Relaxed structures from a DFT study of randomly placed Rh atoms on Al sites in RhAl (Pm-3m); 11.8 per 100 lattice sites, or 24% of the Al sites

They can include metastable forms, forms that only their symmetry keeps from distorting, and reference structures, such as a clean host or a free molecule. Many lattices were held, and may come from another functional. Learned potentials proposed many of the starting structures, and made any amorphous part.

A periodic cell (81 Al and 131 Rh atoms), relaxed in PBEsol with the lattice free:
212
Lattice="0.0001 -11.8073 5.954 3.0312 -5.9222 -11.9456 15.1823 2.9602 2.9937" pbc="T T T"
Al 4.564 -7.406 -10.37
Rh 2.989 -5.939 -9.101
Rh 6.122 -8.872 -8.965
Rh 6.038 -5.908 -8.98
Rh 9.071 -5.878 -8.998
Rh 12.108 -5.846 -8.953
Rh 2.989 -8.854 -8.946
Al 16.72 -4.587 -7.575
Al 7.596 -4.457 -7.567
Al 10.635 -4.411 -7.557
Al 4.578 -13.336 -7.523
Al 7.668 -10.354 -7.527
Al 10.598 -7.412 -7.532
Al 7.592 -7.336 -7.456
Al 4.423 -4.345 -7.543
Rh 10.635 -10.444 -7.385
Al 4.59 -10.202 -7.443
Al 13.527 -7.336 -7.441
Al 13.609 -4.399 -7.417
Rh 4.456 -7.384 -7.332
Rh 3.187 -11.835 -6.162
Rh 15.012 -8.873 -6.218
Rh 6.209 -2.992 -6.157
Rh 9.101 -2.951 -6.245
Rh 3.047 -14.783 -6.076
Rh 6.063 -11.831 -6.054
Rh 2.752 -9.015 -6.127
Rh 6.267 -8.908 -6.079
Rh 9.164 -5.863 -6.057
Rh 6.094 -5.75 -6.077
Rh 5.991 -14.786 -6.033
Rh 12.35 -11.902 -5.978
Rh 8.924 -11.843 -5.982
Rh 9.137 -8.861 -5.96
Rh 15.11 -5.868 -5.973
Rh 15.183 -2.98 -5.968
Rh 12.119 -2.948 -6.007
Rh 12.087 -8.798 -5.939
Rh 12.071 -5.864 -5.945
Rh 2.996 -2.888 -5.776
Rh 3.433 -5.679 -5.711
Rh 10.619 -13.3 -4.616
Rh 4.498 -10.255 -4.598
Al 4.608 -7.604 -4.626
Rh 16.545 -7.585 -4.592
Al 4.508 -16.249 -4.54
Al 7.475 -16.237 -4.489
Al 7.484 -13.291 -4.506
Al 13.76 -13.306 -4.486
Al 4.471 -13.201 -4.473
Al 10.686 -10.475 -4.526
Al 7.508 -10.288 -4.483
Rh 13.825 -10.289 -4.462
Al 10.558 -7.351 -4.487
Al 13.67 -7.389 -4.521
Rh 7.552 -7.236 -4.505
Rh 1.485 -4.634 -4.537
Al 13.586 -4.444 -4.502
Al 10.454 -4.279 -4.465
Rh 7.753 -1.645 -4.482
Rh 10.445 -1.487 -4.522
Al 13.658 -1.496 -4.506
Rh 16.493 -10.174 -4.404
Rh 7.594 -4.37 -4.403
Al 16.784 -4.226 -4.328
Rh 16.824 -1.579 -4.274
Rh 4.885 -4.172 -4.21
Rh 2.981 -14.776 -3.152
Rh 6.014 -14.772 -3.093
Rh 9.06 -14.775 -3.11
Rh 8.983 -11.812 -3.088
Rh 2.847 -2.923 -3.061
Rh 12.177 -14.769 -3.021
Rh 15.198 -14.804 -2.953
Rh 15.172 -11.965 -2.957
Rh 12.264 -11.878 -3.009
Rh 6.04 -11.792 -3.028
Rh 9.105 -8.869 -3.047
Rh 12.118 -8.815 -3.018
Rh 3.269 -5.991 -3.006
Rh 12.093 -5.889 -2.984
Rh 15.084 -5.863 -2.982
Rh 12.081 -2.955 -2.986
Rh 14.924 -2.987 -2.999
Rh 2.959 -11.784 -2.93
Rh 3.022 -8.883 -2.911
Rh 6.07 -8.87 -2.902
Rh 9.196 -5.924 -2.881
Rh 14.944 -8.634 -2.789
Rh 6.062 -6.045 -2.817
Rh 9.129 -2.909 -2.705
Rh 6.42 -2.791 -2.681
Rh 16.671 -10.214 -1.699
Al 7.514 -13.252 -1.605
Al 10.614 -13.184 -1.592
Rh 10.62 -10.405 -1.553
Al 1.547 -7.358 -1.606
Al 1.606 -4.52 -1.631
Rh 16.785 -4.252 -1.586
Rh 4.591 -4.246 -1.588
Al 13.68 -13.339 -1.476
Al 16.69 -13.294 -1.501
Al 4.543 -10.424 -1.507
Al 13.68 -10.357 -1.532
Al 1.496 -10.337 -1.484
Al 7.577 -10.318 -1.535
Al 10.623 -7.482 -1.469
Al 7.643 -7.434 -1.497
Al 16.724 -7.419 -1.494
Al 13.612 -4.447 -1.473
Rh 4.521 -1.628 -1.508
Al 1.522 -1.465 -1.509
Al 10.68 -1.465 -1.481
Al 13.644 -1.48 -1.459
Rh 4.477 -13.382 -1.448
Al 4.555 -7.431 -1.414
Al 13.555 -7.292 -1.417
Al 7.611 -4.54 -1.447
Al 10.658 -4.444 -1.44
Al 7.622 -1.205 -1.218
Rh 8.973 -11.786 -0.12
Rh 12.166 -0.028 -0.054
Rh 6.078 -11.815 0.007
Rh 12.252 -11.849 -0.017
Rh 15.221 -11.827 -0.003
Rh 3.026 -8.875 0.014
Rh 6.073 -8.891 0.029
Rh 9.071 -8.893 0.025
Rh 12.171 -8.881 0.024
Rh 9.132 -5.957 0.044
Rh 3.078 -5.922 -0.006
Rh 6.098 -5.95 0.044
Rh 12.115 -5.902 0.044
Rh 15.158 -5.88 0.009
Rh 12.114 -2.968 0.036
Rh 15.032 -2.978 0.034
Rh 2.954 -0.007 0.003
Rh 15.207 -0.025 -0.015
Rh 5.821 0.107 0.044
Rh 2.994 -11.8 0.052
Rh 15.151 -8.84 0.051
Rh 2.99 -2.983 0.067
Rh 6.19 -3.028 0.058
Rh 9.157 -3.01 0.077
Rh 9.353 0.073 0.064
Al 1.427 -13.275 1.446
Al 10.607 -10.457 1.392
Al 4.584 -4.434 1.443
Al 4.571 -1.512 1.448
Rh 7.588 -1.354 1.398
Al 4.719 -13.389 1.539
Al 4.561 -10.373 1.481
Al 13.694 -10.36 1.466
Al 16.756 -10.425 1.469
Al 1.478 -10.333 1.488
Al 1.559 -7.388 1.463
Al 4.558 -7.401 1.482
Al 7.587 -7.431 1.509
Al 10.649 -7.439 1.489
Al 13.675 -7.354 1.49
Al 10.596 -4.46 1.526
Al 10.609 -1.492 1.512
Al 10.752 1.516 1.524
Al 7.596 -10.401 1.564
Al 1.532 -4.44 1.568
Al 7.614 -4.442 1.593
Al 13.638 -4.352 1.564
Rh 13.684 1.288 1.596
Rh 13.646 -1.378 1.682
Rh 2.992 -11.818 2.944
Rh 12.158 -11.818 2.936
Rh 3.025 -8.871 2.943
Rh 12.187 -8.873 2.95
Rh 6.061 -11.784 2.986
Rh 15.103 -11.811 2.979
Rh 6.041 -8.864 2.98
Rh 9.16 -8.88 2.971
Rh 15.165 -8.85 2.973
Rh 6.074 -5.969 2.973
Rh 9.136 -5.999 2.968
Rh 0.166 -5.932 2.989
Rh 3.093 -5.908 2.954
Rh 12.171 -5.905 2.97
Rh 15.184 -5.879 2.976
Rh 6.06 -2.951 2.976
Rh 11.996 -2.963 2.986
Rh 9.088 -2.942 2.981
Rh 15.358 -2.948 2.958
Rh 15.445 -0.044 2.979
Rh 9.13 -11.785 3.082
Rh 11.912 -0.001 3.078
Al 4.493 -10.374 4.403
Al 1.501 -10.347 4.427
Al 10.697 -10.319 4.418
Al 4.509 -7.393 4.433
Al 10.715 -7.411 4.436
Al 13.698 -7.372 4.447
Rh 13.676 -1.491 4.407
Al 13.673 -10.359 4.493
Al 10.491 -4.454 4.464
Al 13.719 -4.297 4.491
Rh 7.601 -10.3 4.637
Al 7.597 -7.424 4.612
Rh 0.018 -11.81 5.914
Rh 12.246 -8.868 5.946
Rh 12.218 -5.91 5.876
Rh 15.181 -5.885 5.938
Rh 9.348 -8.853 5.967
Rh 15.172 -8.852 5.957
Rh 5.839 -8.83 5.953
Al 7.59 -10.29 7.295
Al 13.677 -7.374 7.449

A periodic cell (81 Al and 131 Rh atoms), relaxed in PBEsol with the lattice free:
212
Lattice="-2.9666 11.67 6.194 2.9591 -5.8334 12.3808 14.8025 2.9119 -0.0042" pbc="T T T"
Rh 1.456 1.445 1.487
Al 4.378 1.447 1.523
Al 13.393 4.258 1.513
Rh 10.544 1.267 1.576
Al 7.48 1.378 1.569
Al 7.41 4.32 1.606
Al 10.439 4.252 1.57
Rh -0.012 2.937 2.946
Rh 2.977 5.851 2.853
Rh 5.924 2.872 3.017
Rh 2.943 -0.012 3.102
Rh 5.928 -0.034 3.052
Rh 2.992 2.949 3.06
Rh 8.914 2.856 3.095
Rh 5.907 5.811 3.064
Rh 8.898 5.8 3.107
Rh 11.859 5.823 3.068
Rh 11.891 2.892 3.188
Rh 14.796 2.906 3.18
Al 7.438 4.304 4.541
Rh -1.351 7.132 4.477
Rh 13.513 7.469 4.537
Al 4.439 -1.486 4.638
Al 7.397 1.429 4.604
Al 4.404 1.459 4.574
Al 1.476 1.576 4.565
Al 10.376 4.375 4.597
Rh 1.403 4.502 4.649
Al 4.267 4.511 4.649
Al 13.362 4.487 4.646
Al 7.391 7.275 4.555
Al 10.376 7.27 4.613
Al 7.376 10.2 4.586
Al 10.383 10.178 4.607
Al 1.505 -1.468 4.664
Al 10.351 1.436 4.658
Al 13.355 1.462 4.706
Al 1.459 7.134 4.701
Al 4.433 10.115 4.735
Rh 4.296 7.14 4.826
Rh 5.863 2.916 5.944
Rh 8.862 11.689 5.871
Rh 6.089 5.758 5.976
Rh 8.866 8.741 6.048
Rh 11.843 11.67 6.024
Rh 2.973 0.039 6.105
Rh 5.893 0.006 6.069
Rh 8.888 2.919 6.127
Rh 11.812 2.927 6.105
Rh 14.843 2.932 6.099
Rh 8.893 5.823 6.105
Rh 11.813 5.856 6.089
Rh 6.027 8.739 6.134
Rh 11.806 8.765 6.146
Rh 0.001 11.653 6.131
Rh 5.925 11.657 6.116
Rh 8.857 -0.006 6.195
Rh 11.86 -0.008 6.221
Rh 14.824 0.003 6.215
Rh 0.038 2.937 6.21
Rh 2.974 2.901 6.186
Rh 2.873 8.744 6.325
Rh -0.053 8.765 6.271
Rh 2.974 11.658 6.276
Rh 2.788 5.775 6.439
Rh -0.05 5.887 6.398
Al 7.312 1.588 7.641
Al 13.259 7.233 7.643
Al 7.36 -1.463 7.675
Al 10.35 -1.484 7.691
Al 1.505 -1.406 7.695
Al 1.416 1.439 7.707
Al 10.372 1.508 7.682
Al 13.332 1.596 7.7
Rh 13.306 4.341 7.695
Rh 7.273 4.364 7.735
Al 10.365 4.395 7.662
Rh 4.58 7.135 7.661
Al 7.326 7.255 7.743
Al 10.283 7.377 7.666
Al -1.623 10.268 7.736
Rh 7.537 10.295 7.739
Rh 10.234 10.349 7.7
Al 13.158 10.317 7.698
Rh 10.284 12.977 7.716
Al 1.451 4.313 7.823
Rh 4.63 4.336 7.782
Al 1.454 7.346 7.84
Al 4.548 10.099 7.754
Al 1.424 10.219 7.782
Rh 4.439 -1.262 7.921
Rh 4.477 1.467 7.899
Rh 8.983 -0.008 9.138
Rh 11.854 0.036 9.069
Rh 11.782 5.875 9.128
Rh 11.823 8.745 9.118
Rh 14.763 0.047 9.193
Rh 8.961 2.938 9.235
Rh 14.71 5.847 9.2
Rh -0.123 5.868 9.162
Rh 8.902 5.865 9.212
Rh 2.864 -2.866 9.324
Rh 6.038 -2.916 9.278
Rh 8.922 -2.935 9.281
Rh 6.266 0.033 9.339
Rh 2.78 2.882 9.325
Rh 11.8 2.965 9.315
Rh 2.92 5.831 9.304
Rh 2.95 8.728 9.319
Rh -0.051 8.751 9.326
Rh 2.633 0.05 9.367
Rh 14.667 2.941 9.411
Rh 5.94 8.724 9.423
Rh 8.872 8.738 9.358
Rh 5.927 11.613 9.399
Rh 6.106 2.894 9.464
Rh 5.949 5.835 9.481
Rh 11.823 11.625 9.464
Rh 8.94 11.617 9.607
Rh 4.453 -1.282 10.7
Rh 4.467 1.35 10.672
Al 4.445 -4.294 10.818
Al 7.532 -1.459 10.843
Rh 13.235 -1.361 10.842
Al 16.18 -1.417 10.803
Al 10.494 -1.337 10.836
Rh 10.411 1.378 10.84
Al 4.329 4.311 10.773
Rh 1.237 4.439 10.813
Al 7.555 4.406 10.837
Al 10.401 4.455 10.839
Al 13.244 4.523 10.848
Al 7.672 1.427 10.866
Al 13.179 1.353 10.863
Al 16.164 1.452 10.874
Al 1.336 1.584 10.944
Al 1.411 7.182 10.863
Al 4.37 7.295 10.85
Al 7.507 7.284 10.881
Rh 10.495 7.268 10.853
Rh 13.259 7.336 10.859
Al 10.428 10.027 10.913
Al 13.311 10.068 10.907
Al 4.415 10.184 10.857
Al 7.394 10.165 10.915
Rh 5.982 2.927 12.164
Rh 5.924 5.82 12.234
Rh 2.898 -2.897 12.277
Rh 6.003 -2.923 12.269
Rh 14.814 -2.935 12.295
Rh 2.869 0.024 12.319
Rh 6.065 0.029 12.326
Rh 2.897 2.973 12.301
Rh 8.932 -2.93 12.382
Rh 8.938 2.944 12.413
Rh 11.81 2.945 12.433
Rh 14.699 2.924 12.355
Rh 2.941 5.84 12.431
Rh 5.901 8.718 12.432
Rh 0.017 8.773 12.381
Rh 2.93 8.76 12.393
Rh 11.837 -2.949 12.472
Rh 8.929 -0.028 12.521
Rh 14.798 -0.015 12.493
Rh 8.909 5.823 12.452
Rh 8.852 8.711 12.475
Rh 11.841 -0.037 12.623
Rh 11.827 5.845 12.581
Rh -0.011 5.851 12.622
Rh 14.723 5.879 12.558
Rh 11.839 8.738 12.607
Al 4.506 -1.555 13.709
Al 4.48 1.61 13.728
Al 7.418 -1.487 13.903
Al 13.301 1.446 13.932
Al 7.381 1.594 13.941
Al 16.243 1.559 13.936
Rh 4.63 4.315 13.928
Rh 7.223 4.34 13.93
Al 4.479 7.17 13.95
Al 10.352 10.224 13.946
Rh 1.49 1.445 14.032
Al 10.331 1.474 13.96
Al 1.574 4.304 13.979
Al 10.289 4.363 13.998
Al 13.315 4.361 13.963
Al 7.332 7.151 13.953
Al 10.312 7.282 13.996
Al 13.313 7.315 14.032
Al 1.498 7.39 14
Al 13.328 10.267 13.98
Rh 3.214 -0.024 15.162
Rh 11.794 2.893 15.449
Rh 14.632 2.873 15.447
Rh 8.829 8.756 15.419
Rh 3.097 2.926 15.536
Rh 8.847 2.899 15.531
Rh 2.977 5.825 15.516
Rh 8.839 5.824 15.531
Rh 11.797 5.831 15.457
Rh 0.026 5.88 15.505
Rh 14.741 5.852 15.499
Rh 11.815 8.791 15.486
Rh 5.903 2.895 15.681
Rh 5.933 5.801 15.7
Al 1.518 4.319 16.974
Al 4.477 7.28 17.047
Al 13.313 7.335 16.954
Al 10.289 7.399 16.994
Al 4.44 4.353 17.115
Al 7.416 7.324 17.061
Rh -0.012 5.826 18.421

A periodic cell (81 Al and 131 Rh atoms), relaxed in PBEsol with the lattice free:
212
Lattice="-0.0069 -6.1761 11.7497 -8.8466 9.2735 5.8847 -11.7872 -9.2708 -2.9338" pbc="T T T"
Al -10.353 -7.815 -1.543
Rh -11.81 -6.455 -0.065
Rh -14.821 -5.911 -0.055
Rh -11.854 -9.352 -0.021
Rh -8.915 -6.381 -0.032
Rh -5.972 -3.254 -0.01
Rh -8.901 -2.941 -0.027
Rh -0.109 -0.007 0.013
Al -13.399 -7.864 1.348
Al -13.081 -4.521 1.289
Rh -10.374 -4.658 1.388
Al -10.418 -7.868 1.48
Al -7.602 -4.663 1.546
Al -4.442 -4.721 1.454
Al -4.426 -1.847 1.475
Al -1.49 -1.721 1.483
Al -7.383 -1.622 1.467
Al -13.256 -1.44 1.495
Al -10.304 -1.449 1.487
Rh -1.802 1.542 1.471
Rh -4.442 1.551 1.47
Al -16.283 -4.478 1.582
Rh -11.919 -6.259 2.724
Rh -14.678 -6.117 2.666
Rh -8.872 -6.465 2.783
Rh -11.9 -9.336 2.947
Rh -5.92 -6.268 2.915
Rh -2.914 -3.287 2.947
Rh -5.919 -3.239 2.943
Rh -14.69 -3.016 2.943
Rh -17.695 -2.863 2.947
Rh -5.822 -0.302 2.888
Rh -2.983 -0.314 2.894
Rh -14.74 0.029 2.922
Rh -8.803 -0.012 2.912
Rh -11.779 0.051 2.935
Rh -8.74 2.959 2.944
Rh -5.828 3.287 2.903
Rh -11.82 -12.295 2.965
Rh -8.898 -9.268 2.952
Rh -11.774 -2.935 2.958
Rh -8.916 -2.902 2.957
Rh -17.652 0.024 2.969
Rh -10.257 -4.799 4.193
Al -7.199 1.418 4.2
Al -4.353 1.431 4.201
Rh -16.284 -4.732 4.297
Rh -7.592 -4.736 4.325
Al -13.274 -4.642 4.331
Al -13.254 4.487 4.293
Al -13.329 -10.882 4.411
Al -10.405 -10.748 4.431
Al -7.461 -7.696 4.429
Al -4.496 -4.725 4.415
Al -4.404 -1.728 4.425
Al -1.499 -1.662 4.397
Al -16.17 -1.555 4.426
Al -7.34 -1.605 4.423
Al -19.163 -1.461 4.443
Al -13.25 -1.484 4.421
Al -16.171 1.523 4.42
Al -10.327 1.504 4.428
Rh -13.276 1.615 4.401
Rh -13.334 -7.577 4.461
Rh -10.573 -7.605 4.474
Al -10.314 -1.488 4.499
Rh -10.073 4.58 4.528
Rh -7.415 4.622 4.524
Rh -5.774 2.882 5.644
Rh -8.852 -3.071 5.843
Rh -5.807 -0.086 5.828
Rh -8.727 0.002 5.828
Rh -8.694 2.767 5.837
Rh -11.85 6.033 5.836
Rh -11.868 -12.311 5.931
Rh -14.732 -9.437 5.862
Rh -11.879 -9.385 5.891
Rh -8.923 -9.217 5.908
Rh -5.923 -6.236 5.882
Rh -5.923 -3.155 5.864
Rh -2.954 -3.218 5.868
Rh -11.799 -3.052 5.883
Rh -17.708 -2.996 5.876
Rh -14.751 -3.045 5.901
Rh -2.967 -0.142 5.855
Rh -17.693 -0.023 5.876
Rh -14.741 -0.04 5.889
Rh -11.775 -0.006 5.914
Rh -14.841 3.125 5.897
Rh -11.802 3.07 5.903
Rh -8.757 6.413 5.878
Rh -8.886 -6.231 6.003
Rh -11.849 -5.902 5.993
Rh -14.733 -5.903 6.06
Al -13.283 -7.64 7.211
Rh -10.11 4.554 7.168
Al -7.255 4.622 7.201
Al -4.422 -7.802 7.344
Al -16.121 -7.716 7.267
Al -10.418 -7.672 7.276
Al -7.36 -4.684 7.299
Al -10.291 -4.521 7.349
Al -4.444 -1.629 7.331
Al -16.188 1.456 7.319
Al -13.297 1.539 7.287
Al -7.075 1.562 7.265
Al -7.39 -7.747 7.38
Al -4.432 -4.694 7.39
Al -1.451 -4.626 7.375
Al -16.352 -4.514 7.404
Al -13.235 -1.564 7.369
Al -7.409 -1.6 7.437
Al -19.209 -1.527 7.361
Al -16.238 -1.505 7.357
Al -10.368 1.538 7.409
Rh -4.187 1.73 7.371
Al -13.251 -10.797 7.482
Al -10.43 -10.776 7.5
Al -13.271 -4.466 7.534
Rh -10.159 -1.5 7.456
Rh -8.648 0.268 8.629
Rh -5.795 0.053 8.748
Rh -8.642 3.068 8.679
Rh -11.804 -12.524 8.811
Rh -8.931 -12.36 8.825
Rh -5.948 -9.312 8.819
Rh -8.902 -9.205 8.843
Rh -14.701 -9.132 8.802
Rh -11.807 -9.002 8.845
Rh -8.812 -6.189 8.842
Rh -5.888 -6.246 8.821
Rh -3.011 -6.219 8.834
Rh -11.785 -6.079 8.847
Rh -5.881 -3.191 8.788
Rh -2.984 -3.142 8.833
Rh -14.772 -0.001 8.842
Rh -11.921 -0.008 8.836
Rh -11.838 3.077 8.803
Rh -8.78 6.203 8.822
Rh -17.654 -6.315 8.857
Rh -14.761 -6.084 8.882
Rh -8.738 -3.322 8.892
Rh -14.835 -2.988 8.866
Rh -11.712 -3.003 8.875
Rh -17.747 -2.891 8.865
Rh -5.854 3.093 8.927
Al -10.08 -1.387 10.14
Al -4.451 -7.85 10.235
Rh -7.399 -1.457 10.173
Al -4.499 -1.516 10.22
Rh -10.24 1.536 10.231
Al -10.172 4.494 10.216
Rh -13.044 -10.768 10.29
Al -7.558 -10.835 10.325
Al -7.365 -7.75 10.275
Al -16.139 -7.7 10.293
Al -10.295 -7.575 10.268
Al -13.294 -7.549 10.29
Rh -19.125 -4.643 10.336
Al -16.352 -4.582 10.284
Al -10.288 -4.635 10.315
Al -16.272 -1.438 10.324
Al -13.234 1.547 10.303
Al -7.399 1.542 10.341
Rh -10.475 -10.802 10.402
Rh -13.259 -4.46 10.379
Al -13.277 -1.628 10.431
Rh -7.346 4.593 10.428
Al -1.698 -4.656 10.451
Al -7.141 -4.645 10.474
Rh -4.43 -4.641 10.551
Rh -11.769 -8.94 11.723
Rh -17.603 -6.283 11.74
Rh -11.527 -2.988 11.746
Rh -11.753 -0.02 11.748
Rh -14.71 -9.141 11.786
Rh -5.827 -6.5 11.796
Rh -3.031 -6.498 11.817
Rh -8.775 -6.154 11.761
Rh -14.753 -6.102 11.805
Rh -11.769 -6.071 11.8
Rh -14.974 -3.077 11.781
Rh -8.72 -3.074 11.808
Rh -17.805 -2.85 11.804
Rh -5.855 -2.809 11.835
Rh -3.053 -2.796 11.826
Rh -14.78 0.047 11.755
Rh -5.877 0.09 11.765
Rh -11.813 3.101 11.766
Rh -8.815 0.025 11.885
Rh -8.879 3.013 11.863
Rh -19.172 -4.679 13.084
Rh -7.096 -4.659 13.223
Al -16.38 -4.592 13.205
Al -10.205 -4.639 13.206
Al -13.254 -4.427 13.201
Rh -13.26 -1.641 13.188
Al -10.4 1.529 13.209
Al -16.168 -7.68 13.252
Al -16.28 -1.455 13.255
Al -10.231 -1.501 13.335
Al -7.387 -1.46 13.318
Al -4.408 -1.293 13.253
Al -7.38 1.605 13.277
Rh -14.931 -3.069 14.683
Rh -11.611 -3.122 14.664
Rh -11.777 -0.017 14.707
Rh -5.898 0.118 14.741
Rh -8.997 3.078 14.715
Rh -8.818 0.157 14.763
Al -10.389 1.501 16.179
Al -7.383 1.731 16.158
